Relaxed structures: amorphous Fe55Co23Hf11P11

A learned potential made each cell by melting and quenching, and DFT then relaxed it at 0 K.

A cell of the glass, with its volume free (23 Co, 55 Fe, 11 Hf and 11 P atoms), relaxed in r2SCAN:
100
Lattice="10.8129 0 0 0 10.8129 0 0 0 10.8129" pbc="T T T"
Fe 5.446 8.071 0.137
Fe 9.625 9.82 0.06
Co 0.738 0.486 0.318
Fe 5.332 0.833 0.439
P 7.746 2.526 0.424
Co 1.635 3.277 0.405
Fe 1.048 8.448 0.374
Fe 0.498 5.706 0.66
Co 3.079 1.336 0.77
Fe 10.123 3.292 0.822
Co 7.383 4.903 1.026
Co 3.328 7.608 1.258
Fe 6.89 9.637 1.293
Fe 9.27 1.18 1.638
Fe 3.097 5.22 1.64
P 5.518 6.17 1.564
Hf 8.702 7.599 1.63
Hf 5.341 3.363 1.658
Co 4.571 9.921 1.794
Fe 2.27 9.912 1.921
Fe 10.757 9.927 2.141
Co 6.654 1.085 2.373
Fe 0.975 1.431 2.39
P 2.881 2.865 2.373
Fe 9.632 5.088 2.503
Fe 7.969 3.235 2.629
Fe 1.044 4.18 2.713
Hf 1.054 7.098 2.728
Fe 5.86 8.103 2.775
Fe 8.384 10.231 2.982
Fe 3.598 0.718 3.288
Co 10.072 2.811 3.519
Hf 6.997 5.724 3.588
Fe 4.269 6.188 3.552
P 10.044 8.703 3.819
Fe 4.048 3.909 4.009
Hf 3.447 8.567 4.088
Fe 10.17 0.47 4.242
Fe 7.995 1.603 4.334
P 6.329 3.261 4.279
Fe 7.746 8.411 4.338
Fe 1.334 9.987 4.269
Fe 9.532 6.533 4.359
Hf 5.948 10.425 4.54
Fe 2.258 5.59 4.595
Hf 1.73 2.192 4.79
Fe 8.534 4.243 5.138
Fe 0.158 4.534 5.17
Fe 5.618 7.539 5.268
Fe 4.669 2.095 5.403
Fe 0.797 7.453 5.377
Fe 3.274 10.804 5.647
Fe 9.837 2.192 5.912
Fe 5.504 4.979 5.944
Co 7.669 6.719 5.947
Fe 9.501 8.658 6.048
Fe 8.486 0.133 6.251
Fe 3.053 4.063 6.266
Co 3.604 6.739 6.28
Co 9.939 6.057 6.681
Fe 2.205 8.684 6.687
Hf 0.549 0.075 6.824
Fe 4.58 9.023 6.826
Hf 7.215 2.582 6.914
Fe 6.997 9.064 6.965
Fe 5.292 0.523 7.229
Co 2.931 1.695 7.183
Fe 0.806 2.928 7.266
Fe 1.524 5.724 7.394
Co 9.56 4.003 7.466
Co 7.502 5.117 7.502
Co 4.81 3.031 7.732
Fe 0.169 7.951 7.819
Fe 5.808 7.102 7.974
Fe 8.512 7.32 8.035
P 3.019 10.365 8.116
Co 4.107 5.281 8.155
P 7.386 0.215 8.287
Fe 9.303 9.721 8.388
P 2.497 3.599 8.536
Hf 9.66 1.621 9.116
P 6.131 4.321 9.073
Hf 3.273 7.796 9.091
Fe 0.868 9.856 9.237
Co 4.059 1.196 9.25
Co 1.642 1.608 9.328
Fe 5.411 9.896 9.256
Fe 6.355 2.01 9.429
Fe 0.188 4.241 9.388
P 0.933 6.74 9.496
Co 8.279 3.902 9.564
Co 7.293 6.318 9.816
Fe 7.491 8.729 9.781
Co 9.772 7.617 9.99
Fe 2.519 5.305 10.099
Co 4.035 3.367 10.175
Fe 4.909 5.754 10.349
Co 3.073 10.024 10.471
Fe 7.681 0.312 10.558
P 9.201 5.499 10.766

A cell of the glass, with its volume free (23 Co, 55 Fe, 11 Hf and 11 P atoms), relaxed in r2SCAN:
100
Lattice="10.8218 0 0 0 10.8218 0 0 0 10.8218" pbc="T T T"
Fe 1.454 0.558 0.144
Fe 7.382 2.22 0.062
Fe 3.343 9.16 0.339
Fe 2.088 4.59 0.375
Hf 7.36 10.429 0.399
Co 6.201 5.991 0.516
Fe 1.726 7.187 0.505
Co 0.581 2.737 0.906
Co 3.011 2.407 1.047
Fe 10.134 7.581 1.009
Fe 9.251 3.499 1.105
Co 8.462 5.804 1.375
Fe 1.041 9.414 1.419
Fe 9.918 0.861 1.495
Fe 7.316 7.938 1.519
Fe 5.472 1.828 1.605
Fe 6.83 4.006 1.563
Fe 4.22 4.662 1.873
Fe 4.535 7.368 1.942
Fe 5.279 9.635 1.851
Co 0.021 5.314 1.985
Fe 3.303 0.094 2.171
Co 9.284 9.325 2.2
Co 7.91 1.995 2.497
Fe 2.332 6.068 2.615
Co 1.39 1.35 2.727
Co 1.78 3.757 2.73
Fe 2.668 8.642 3.118
Fe 0.389 7.634 3.181
Fe 10.344 2.667 3.331
P 5.5 3.37 3.281
Co 9.073 6.857 3.339
Fe 3.55 2.2 3.359
Co 8.678 4.297 3.4
Hf 6.481 6.024 3.383
Fe 0.351 10.297 3.446
Fe 7.109 9.087 3.546
P 8.603 0.124 3.732
Hf 5.86 0.752 3.979
Fe 0.283 5.059 4.249
Co 4.828 9.236 4.209
Co 4.196 6.956 4.282
Hf 3.449 4.475 4.746
Co 9.522 9.055 4.717
Fe 2.702 0.108 4.769
Co 8.273 2.016 4.947
Fe 1.903 6.767 4.969
Fe 1.544 2.64 5.082
Co 6.449 3.844 5.077
P 7.866 7.646 5.101
Co 1.088 8.926 5.202
Fe 8.449 5.478 5.451
Fe 4.136 2.021 5.748
Co 10.023 3.44 5.656
Fe 10.326 7.014 5.694
Hf 10.659 0.592 5.784
P 5.539 5.723 5.802
P 3.327 8.481 5.897
Fe 5.726 8.004 6.172
Hf 7.585 10.207 6.191
Co 1.113 4.968 6.424
Fe 6.423 1.775 6.534
P 7.923 3.639 6.641
Fe 4.618 10.462 6.607
Fe 3.517 6.22 6.742
Fe 2.279 1.262 7.068
Fe 5.198 3.898 7.225
Fe 8.317 7.737 7.24
Fe 1.899 9.776 7.167
Co 1.363 7.322 7.325
Fe 2.831 3.614 7.394
Fe 8.915 1.758 7.519
Fe 10.399 8.914 7.492
Fe 0.47 2.828 7.583
Hf 9.597 5.174 7.98
Fe 4.507 1.754 8.209
Hf 6.309 6.089 8.313
Fe 6.561 8.911 8.423
Fe 0.367 0.381 8.54
Co 7.111 3.142 8.63
Hf 3.748 8.103 8.607
Fe 8.735 10.22 8.597
Fe 6.827 0.79 8.714
P 3.855 5.328 8.732
Fe 1.59 5.273 8.824
P 5.013 10.396 8.989
Co 2.868 10.746 9.027
P 0.173 7.146 9.267
Fe 2.197 2.365 9.494
Fe 1.278 9.057 9.628
P 0.083 3.52 9.719
Fe 9.513 1.564 9.889
Hf 8.42 7.591 9.895
Hf 4.996 3.573 10.242
Fe 7.864 4.671 10.186
Fe 10.368 5.462 10.593
P 5.681 8.058 10.566
Fe 10.085 9.911 10.582
Fe 4.261 0.836 10.71
Co 3.846 6.227 10.769

A cell of the glass, with its volume free (23 Co, 55 Fe, 11 Hf and 11 P atoms), relaxed in r2SCAN:
100
Lattice="10.8209 0 0 0 10.8209 0 0 0 10.8209" pbc="T T T"
Fe 8.22 0.543 0.215
Co 1.476 1.716 0.245
Fe 6.784 5.028 0.202
Hf 5.672 10.041 0.174
P 10.039 1.942 0.339
Fe 2.666 10.536 0.319
Fe 0.527 4.207 0.448
Co 1.447 8.482 0.427
Fe 4.165 1.669 1.021
Fe 8.962 6.082 1.153
Fe 8.064 3.098 1.336
P 0.65 6.505 1.259
Fe 6.823 7.508 1.279
Fe 10.031 8.369 1.335
Co 4.732 5.761 1.35
Fe 2.749 3.478 1.482
Fe 4.009 8.272 1.482
Fe 0.086 10.784 1.575
Fe 8.052 9.781 1.849
Fe 5.639 3.559 1.925
Fe 6.402 0.939 2.213
Fe 0.299 2.517 2.383
Co 2.183 1.074 2.476
Fe 4.01 10.554 2.505
Fe 8.995 1.197 2.572
Fe 1.153 4.814 2.716
Co 7.371 5.317 2.765
Fe 2.559 6.922 2.786
Fe 1.69 9.456 2.837
Fe 5.968 9.235 2.877
Fe 9.409 4.059 2.996
Fe 5.248 6.963 3.239
Fe 3.691 4.813 3.318
Co 7.979 7.898 3.323
Co 9.891 9.512 3.338
Fe 4.313 2.217 3.384
Hf 10.359 6.748 3.675
Fe 7.282 2.605 3.752
Co 0.348 0.753 4.06
Fe 2.094 2.848 4.085
Co 3.819 8.728 4.149
Fe 5.363 0.167 4.409
Fe 5.758 4.457 4.357
Hf 7.931 10.49 4.631
P 6.93 6.56 4.715
P 1.721 7.867 4.676
Fe 0.093 3.628 4.801
Fe 9.342 1.957 4.948
Fe 1.837 5.403 4.934
Co 6.259 8.589 5.25
Hf 2.855 0.414 5.445
Fe 0.134 9.573 5.409
P 5.134 2.186 5.465
Hf 8.483 4.669 5.458
Co 3.607 3.8 5.566
Fe 8.777 8.034 5.723
Hf 4.424 6.46 5.874
Fe 0.171 7.279 6.343
P 4.444 9.099 6.351
Fe 0.449 1.387 6.541
P 0.207 5.018 6.522
Co 2.397 8.625 6.525
Co 5.762 4.211 6.643
Co 5.534 0.138 6.669
Hf 7.342 2.077 6.731
Co 7.238 6.554 6.893
Fe 9.373 0.034 7.023
Fe 1.84 3.294 7.044
Fe 9.832 3.215 7.295
Fe 2.149 6.08 7.285
P 1.151 10.115 7.453
Fe 4.227 2.188 7.592
Fe 9.483 6.04 7.846
Co 7.719 4.418 8.004
Hf 6.471 8.674 8.013
Co 3.696 4.589 8.087
Fe 9.462 8.434 8.071
Co 3.843 7.467 8.267
Fe 3.914 10.164 8.407
Fe 2.166 1.1 8.491
Fe 5.67 5.737 8.54
Fe 1.143 7.967 8.658
Fe 6.34 0.717 8.804
Co 6.021 3.217 8.837
Fe 0.763 4.877 8.823
Fe 8.668 1.772 9.029
P 8.224 10.297 8.998
Co 0.243 2.436 9.104
Co 7.757 6.587 9.462
Co 2.503 3.268 9.632
P 4.231 1.265 9.688
Hf 10.787 10.462 9.732
Hf 9.145 4.222 9.931
Co 10.378 6.824 10.07
P 3.377 8.592 10.082
Fe 5.364 7.277 10.284
Hf 2.67 6.04 10.406
Fe 4.591 4.042 10.458
Fe 8.29 8.589 10.486
Fe 6.354 2.135 10.813

A cell of the glass, with its volume free (23 Co, 55 Fe, 11 Hf and 11 P atoms), relaxed in r2SCAN:
100
Lattice="10.8191 0 0 0 10.8191 0 0 0 10.8191" pbc="T T T"
Fe 5.985 7.898 0.058
Fe 8.368 8.482 0.078
Co 3.726 4.456 0.196
Hf 0.36 9.255 0.259
Hf 1.246 3.097 0.463
Hf 1.679 6.422 0.726
Fe 3.426 8.677 0.763
Co 10.448 0.934 0.933
Co 6.794 3.848 0.868
Fe 5.679 10.298 0.877
Hf 4.289 1.959 1.005
Fe 8.271 10.807 1.144
Fe 8.795 2.619 1.21
Fe 9.67 4.807 1.156
Fe 4.454 6.406 1.273
Fe 1.77 0.616 1.825
Hf 7.298 6.158 2.047
Co 6.557 1.817 2.17
Fe 10.057 7.659 2.161
Fe 4.969 4.104 2.41
Fe 5.353 8.354 2.368
Fe 7.833 8.85 2.357
P 0.885 4.705 2.537
Co 1.427 9.12 2.666
Fe 10.324 10.47 2.84
Co 2.583 2.996 2.897
Co 2.945 5.343 2.891
P 3.129 7.641 2.904
Fe 3.616 10.223 2.916
P 8.541 1.179 3.161
Hf 10.765 2.464 3.401
Fe 8.206 3.627 3.445
Fe 9.869 5.483 3.531
Fe 6.016 10.411 3.477
Co 1.039 6.958 3.62
Fe 5.022 6.227 3.728
Fe 4.495 1.885 3.769
P 8.845 7.506 4.119
Co 1.813 0.58 4.302
Co 6.695 7.762 4.268
Fe 6.742 1.732 4.463
Fe 5.993 3.987 4.514
Fe 8.167 10.011 4.51
Co 4.425 8.556 4.636
Co 10.412 8.97 4.575
Fe 1.325 4.664 4.945
Co 3.718 4.322 4.972
Fe 7.84 5.603 4.993
Fe 2.897 6.728 5.122
Fe 2.074 9.107 5.098
Fe 4.415 0.043 5.433
P 2.922 2.155 5.384
Fe 9.773 4.129 5.505
Fe 9.063 1.575 5.596
P 0.232 10.699 5.817
Fe 6.241 9.119 6.033
Fe 0.637 2.363 6.062
Hf 10.731 6.961 6.078
P 6.94 0.641 6.266
Fe 7.565 3.471 6.28
Hf 5.372 6.257 6.358
Co 7.904 7.452 6.478
Hf 5.11 2.465 6.948
Co 2.636 3.518 7.081
Fe 4.109 8.641 7.115
Hf 8.718 9.813 7.108
Co 2.766 5.937 7.24
Fe 0.537 4.73 7.319
P 2.002 8.033 7.258
Hf 2.501 0.36 7.415
Fe 8.87 5.542 7.59
Co 10.411 0.923 7.74
Fe 9.515 3.15 7.692
Co 5.58 10.571 7.683
Fe 6.65 4.817 8.106
Fe 0.346 9.408 8.148
Fe 7.76 1.499 8.27
P 4.287 4.612 8.379
Fe 6.66 7.776 8.436
Fe 0.97 2.699 8.559
Fe 9.319 7.793 8.744
Fe 0.809 6.836 8.903
Co 3.24 2.488 9.326
Fe 2.121 4.765 9.298
P 4.986 0.938 9.42
Co 2.348 8.872 9.366
Co 4.679 9.319 9.44
Fe 3.788 6.899 9.501
Fe 7.033 10.013 9.549
Fe 10.425 4.759 9.608
Fe 9.368 10.589 9.61
Fe 5.623 3.184 9.655
Fe 8.05 3.779 9.677
Fe 1.027 0.626 9.776
Fe 9.784 2.159 9.882
Co 8.009 6.109 10.089
Co 5.788 5.57 10.25
Fe 7.021 1.52 10.601
Fe 3.136 10.815 10.607
P 10.038 6.832 10.794
